Relaxed structures: P63/mmc AuSn(10-11) on Fm-3m ZrN(100)

3 cells of AuSn(10-11) on 8 of ZrN(100), with [01-1-1] along [001]; the film is strained by −0.4% and −3.8% in the plane and +3.1% along its normal. The learned potential PET-MAD placed the film on the substrate, for up to three pairs of terminations. DFT then relaxed up to 6 Å on each side of the interface, with the rest of the substrate held and the rest of the film rigid, and the same atoms of each slab alone.

The interface (24 Au, 48 N, 24 Sn and 48 Zr atoms), relaxed in r2SCAN+rVV10:
144
Lattice="6.4773 6.4773 0 -6.4773 6.4773 0 0 0 38.4" pbc="T T F"
N -3.234 3.24 6.777
N 0.004 3.24 6.777
N -6.473 6.478 6.777
N -3.234 6.478 6.777
N 0.004 6.478 6.777
N 3.243 6.478 6.777
N -3.234 9.717 6.777
N 0.004 9.717 6.777
Zr -1.618 1.62 6.98
Zr 1.621 1.62 6.98
Zr -4.856 4.858 6.98
Zr -1.618 4.858 6.98
Zr 1.621 4.858 6.98
Zr 4.86 4.858 6.98
Zr -1.618 8.097 6.98
Zr 1.621 8.097 6.98
N -1.617 1.619 9.132
N -4.856 4.857 9.132
N -1.617 4.857 9.132
N 1.621 4.857 9.132
N -4.856 8.096 9.132
N -1.617 8.096 9.132
N 1.621 8.096 9.132
N -1.617 11.335 9.132
Zr -0.001 3.237 9.165
Zr 3.238 3.237 9.165
Zr -3.239 6.476 9.165
Zr 0 6.476 9.165
Zr 3.238 6.476 9.165
Zr 6.477 6.476 9.165
Zr -0.001 9.715 9.165
Zr 3.238 9.715 9.165
N 0 0 11.441
Zr -1.619 1.619 11.441
Zr 1.619 1.619 11.441
N -3.239 3.239 11.441
N 0 3.239 11.441
N 3.239 3.239 11.441
Zr -4.858 4.858 11.441
Zr -1.619 4.858 11.441
Zr 1.619 4.858 11.441
Zr 4.858 4.858 11.441
N -3.239 6.477 11.441
N 0 6.477 11.441
N 3.239 6.477 11.441
Zr -1.619 8.097 11.441
Zr 1.619 8.097 11.441
N 0 9.716 11.441
Zr 0 0 13.731
N -1.619 1.619 13.731
N 1.619 1.619 13.731
Zr -3.239 3.239 13.731
Zr 0 3.239 13.731
Zr 3.239 3.239 13.731
N -4.858 4.858 13.731
N -1.619 4.858 13.731
N 1.619 4.858 13.731
N 4.858 4.858 13.731
Zr -3.239 6.477 13.731
Zr 0 6.477 13.731
Zr 3.239 6.477 13.731
N -1.619 8.097 13.731
N 1.619 8.097 13.731
Zr 0 9.716 13.731
Zr 1.622 4.848 15.986
Zr -1.641 4.856 16.002
Zr -4.855 8.091 15.994
Zr -1.631 8.104 16.003
Zr 1.625 8.105 16.001
Zr 4.841 8.089 16.002
Zr -1.622 11.316 16.006
Zr 1.623 11.32 16.006
N -0.016 3.233 16.096
N -3.248 6.474 16.133
N -0.006 6.476 16.127
N 3.23 6.468 16.131
N 3.239 9.711 16.139
N -0.005 12.947 16.144
N 3.221 3.235 16.156
N 0.002 9.708 16.17
N 1.588 1.617 18.225
N -4.845 4.849 18.248
N 1.576 4.842 18.207
N 4.82 4.84 18.182
N -1.636 4.884 18.242
N 4.833 8.04 18.226
N -1.672 8.114 18.178
N 1.633 8.086 18.242
Zr 0.011 0.016 18.347
Zr -0.004 3.235 18.308
Zr 0.018 6.44 18.323
Zr -3.23 3.233 18.421
Zr 3.187 3.231 18.429
Zr -3.264 6.46 18.38
Zr 3.214 6.481 18.37
Zr 0.054 9.696 18.408
Au -1.341 7.88 20.441
Au -1.383 11.344 20.438
Au -1.284 2.886 20.826
Au 2.514 5.433 21.123
Au -3.842 7.158 21.262
Au 2.62 9.613 21.386
Sn 1.215 3.033 21.504
Sn 0.925 7.493 21.668
Sn 0.893 11.661 21.689
Sn -1.877 5.329 22.009
Sn 4.505 7.112 22.173
Sn -2.255 9.588 22.352
Au 0.663 5.185 23.314
Au 0.671 0.94 23.389
Au 0.72 9.553 23.558
Sn 2.985 5.219 24.806
Sn -3.46 7.349 24.814
Sn 3.137 9.531 24.809
Au -1.643 5.25 24.919
Au 4.847 7.327 25.005
Au -1.627 9.532 25.061
Sn 0.152 3.068 25.22
Sn 0.16 7.35 25.255
Sn 0.161 11.702 25.295
Au 2.598 3.045 26.629
Au -3.879 5.204 26.629
Au 2.598 7.363 26.629
Sn -1.481 5.199 28.045
Sn 4.997 7.359 28.045
Sn -1.481 9.518 28.045
Au 0.321 3.042 28.252
Au 0.321 7.361 28.252
Au 0.321 11.679 28.252
Sn 2.095 5.203 28.437
Sn -4.383 7.362 28.437
Sn 2.095 9.521 28.437
Au -1.988 3.037 29.855
Au 4.489 5.196 29.855
Au -1.988 7.355 29.855
Sn 0.399 3.036 31.252
Au 2 5.195 31.291
Au -4.478 7.354 31.291
Sn 0.399 7.354 31.252
Au 2 9.513 31.291
Sn 0.399 11.672 31.252
Sn -2.588 5.198 31.648
Sn 3.89 7.357 31.648
Sn -2.588 9.516 31.648

The strained slab of P63/mmc AuSn(10-11) alone (24 Au and 24 Sn atoms), relaxed in r2SCAN+rVV10:
48
Lattice="6.4773 6.4773 0 -6.4773 6.4773 0 0 0 25.6" pbc="T T F"
Au -1.26 3.03 7.236
Au -1.26 7.348 7.236
Au -1.26 11.666 7.236
Sn 1.193 3.03 8.153
Sn 1.193 7.348 8.153
Sn 1.192 11.666 8.153
Sn -1.907 5.189 8.746
Au 2.839 5.189 8.66
Au -3.639 7.348 8.66
Sn 4.571 7.348 8.746
Sn -1.907 9.507 8.747
Au 2.839 9.507 8.66
Au 0.495 0.87 10.086
Au 0.495 5.188 10.086
Au 0.495 9.507 10.086
Sn 2.936 5.188 11.527
Sn -3.541 7.347 11.527
Sn 2.936 9.506 11.527
Au -1.723 5.188 11.748
Au 4.754 7.347 11.748
Au -1.723 9.506 11.748
Sn 0.1 3.029 11.889
Sn 0.1 7.347 11.888
Sn 0.1 11.665 11.889
Au 2.487 3.029 13.33
Au -3.991 5.188 13.33
Au 2.487 7.347 13.33
Sn -1.592 5.183 14.747
Sn 4.885 7.343 14.747
Sn -1.592 9.502 14.747
Au 0.209 3.026 14.953
Au 0.209 7.344 14.953
Au 0.209 11.663 14.953
Sn 1.983 5.187 15.138
Sn -4.494 7.346 15.138
Sn 1.983 9.505 15.138
Au -2.1 3.021 16.556
Au 4.377 5.18 16.556
Au -2.1 7.339 16.556
Sn 0.288 3.02 17.953
Au 1.888 5.179 17.993
Au -4.589 7.338 17.993
Sn 0.288 7.338 17.953
Au 1.888 9.497 17.993
Sn 0.288 11.656 17.953
Sn -2.7 5.182 18.35
Sn 3.778 7.341 18.35
Sn -2.7 9.5 18.35

The interface (24 Au, 48 N, 24 Sn and 48 Zr atoms), relaxed in r2SCAN+rVV10:
144
Lattice="6.4773 6.4773 0 -6.4773 6.4773 0 0 0 38.4" pbc="T T F"
N -3.234 3.24 6.554
N 0.004 3.24 6.554
N -6.473 6.478 6.554
N -3.234 6.478 6.554
N 0.004 6.478 6.554
N 3.243 6.478 6.554
N -3.234 9.717 6.554
N 0.004 9.717 6.554
Zr -1.618 1.62 6.757
Zr 1.621 1.62 6.757
Zr -4.856 4.858 6.757
Zr -1.618 4.858 6.757
Zr 1.621 4.858 6.757
Zr 4.86 4.858 6.757
Zr -1.618 8.097 6.757
Zr 1.621 8.097 6.757
N -1.617 1.619 8.909
Zr -0.001 3.237 8.941
Zr 3.238 3.237 8.941
N -4.856 4.857 8.909
N -1.617 4.857 8.909
N 1.621 4.857 8.909
Zr -3.239 6.476 8.941
Zr 0 6.476 8.941
Zr 3.238 6.476 8.941
Zr 6.477 6.476 8.941
N -4.856 8.096 8.909
N -1.617 8.096 8.909
N 1.621 8.096 8.909
Zr -0.001 9.715 8.941
Zr 3.238 9.715 8.941
N -1.617 11.335 8.909
N 0 0 11.218
Zr -1.619 1.619 11.218
Zr 1.619 1.619 11.218
N -3.239 3.239 11.218
N 0 3.239 11.218
N 3.239 3.239 11.218
Zr -4.858 4.858 11.218
Zr -1.619 4.858 11.218
Zr 1.619 4.858 11.218
Zr 4.858 4.858 11.218
N -3.239 6.477 11.218
N 0 6.477 11.218
N 3.239 6.477 11.218
Zr -1.619 8.097 11.218
Zr 1.619 8.097 11.218
N 0 9.716 11.218
Zr 0 0 13.508
N -1.619 1.619 13.508
N 1.619 1.619 13.508
Zr -3.239 3.239 13.508
Zr 0 3.239 13.508
Zr 3.239 3.239 13.508
N -4.858 4.858 13.508
N -1.619 4.858 13.508
N 1.619 4.858 13.508
N 4.858 4.858 13.508
Zr -3.239 6.477 13.508
Zr 0 6.477 13.508
Zr 3.239 6.477 13.508
N -1.619 8.097 13.508
N 1.619 8.097 13.508
Zr 0 9.716 13.508
Zr -1.607 1.617 15.79
Zr 1.594 4.842 15.777
Zr -4.876 4.883 15.806
Zr -1.641 4.867 15.798
Zr -4.876 8.068 15.805
Zr -1.639 8.085 15.798
Zr 1.594 8.114 15.779
Zr -1.604 11.336 15.79
N -0.009 3.236 15.9
N 3.224 3.237 15.902
N -0.006 6.476 15.873
N 3.225 6.476 15.852
N 6.459 6.477 15.942
N -0.01 9.718 15.906
N 3.223 9.716 15.909
N -3.254 6.476 15.959
N 1.598 1.635 18.012
N 4.813 4.848 17.985
N -1.593 4.863 17.976
N 1.597 4.873 18.018
N -1.599 8.087 17.976
N 1.599 8.073 18.014
N 4.815 8.105 17.983
N 1.596 11.321 18.014
Zr 3.215 3.235 18.137
Zr 3.216 6.476 18.059
Zr -0.015 3.211 18.174
Zr -0.024 6.478 18.152
Zr -0.014 9.743 18.186
Zr 3.213 9.717 18.152
Zr -3.284 6.476 18.283
Zr 6.45 6.474 18.325
Sn -2.33 4.388 20.841
Sn 4.151 6.518 20.932
Sn -2.332 8.665 20.856
Au -0.392 2.241 20.989
Au -0.395 6.519 21.009
Au -0.394 10.817 20.997
Sn 1.354 4.382 21.063
Sn -5.183 6.527 21.102
Sn 1.341 8.668 21.06
Au 3.688 4.357 22.628
Au -2.803 6.524 22.6
Au 3.685 8.686 22.609
Sn -0.425 2.211 23.955
Au 1.293 4.366 24.012
Au -5.168 6.521 24.03
Sn -0.449 6.521 23.984
Au 1.297 8.675 24.008
Sn -0.416 10.83 23.955
Sn -3.353 4.353 24.381
Sn 3.109 6.522 24.393
Sn -3.358 8.688 24.387
Au -0.897 4.362 25.75
Au 5.58 6.522 25.75
Au -0.897 8.681 25.75
Sn 1.526 4.361 27.11
Sn -4.951 6.52 27.11
Sn 1.526 8.679 27.11
Au -3.163 4.363 27.355
Au 3.314 6.522 27.355
Au -3.163 8.681 27.355
Sn -1.382 2.204 27.565
Sn -1.382 6.522 27.565
Sn -1.382 10.84 27.565
Au 1.024 2.196 28.958
Au 1.024 6.514 28.958
Au 1.024 10.832 28.958
Sn -3.005 4.353 30.258
Sn 3.473 6.512 30.258
Sn -3.005 8.671 30.258
Au -1.257 2.194 30.528
Au -1.257 6.512 30.528
Au -1.257 10.83 30.528
Sn 0.379 4.354 30.898
Sn -6.098 6.513 30.898
Sn 0.379 8.672 30.898
Au 2.811 4.35 31.839
Au -3.667 6.51 31.839
Au 2.811 8.669 31.839

The strained slab of P63/mmc AuSn(10-11) alone (24 Au and 24 Sn atoms), relaxed in r2SCAN+rVV10:
48
Lattice="6.4773 6.4773 0 -6.4773 6.4773 0 0 0 25.6" pbc="T T F"
Sn -2.27 4.371 7.211
Sn 4.207 6.529 7.212
Sn -2.271 8.688 7.212
Au -0.401 2.224 7.683
Sn 1.155 4.383 7.699
Sn -5.32 6.543 7.694
Au -0.402 6.543 7.682
Sn 1.155 8.702 7.698
Au -0.402 10.862 7.682
Au 3.567 4.362 8.979
Au -2.911 6.521 8.98
Au 3.566 8.682 8.977
Sn -0.539 2.2 10.487
Sn -0.538 6.518 10.487
Sn -0.537 10.836 10.487
Au 1.275 4.364 10.626
Au -5.204 6.523 10.622
Au 1.275 8.681 10.625
Sn -3.361 4.364 10.787
Sn 3.118 6.523 10.786
Sn -3.36 8.681 10.787
Au -0.981 4.356 12.269
Au 5.496 6.515 12.269
Au -0.981 8.674 12.269
Sn 1.442 4.354 13.629
Sn -5.036 6.513 13.629
Sn 1.442 8.672 13.629
Au -3.247 4.357 13.874
Au 3.23 6.516 13.874
Au -3.247 8.675 13.874
Sn -1.466 2.197 14.084
Sn -1.466 6.516 14.084
Sn -1.466 10.834 14.084
Au 0.94 2.189 15.477
Au 0.94 6.508 15.477
Au 0.94 10.826 15.477
Sn -3.089 4.347 16.777
Sn 3.388 6.506 16.777
Sn -3.089 8.665 16.777
Au -1.342 2.187 17.047
Au -1.342 6.505 17.047
Au -1.342 10.824 17.047
Sn 0.295 4.348 17.417
Sn -6.182 6.507 17.417
Sn 0.295 8.666 17.417
Au 2.726 4.344 18.358
Au -3.751 6.503 18.358
Au 2.726 8.662 18.358
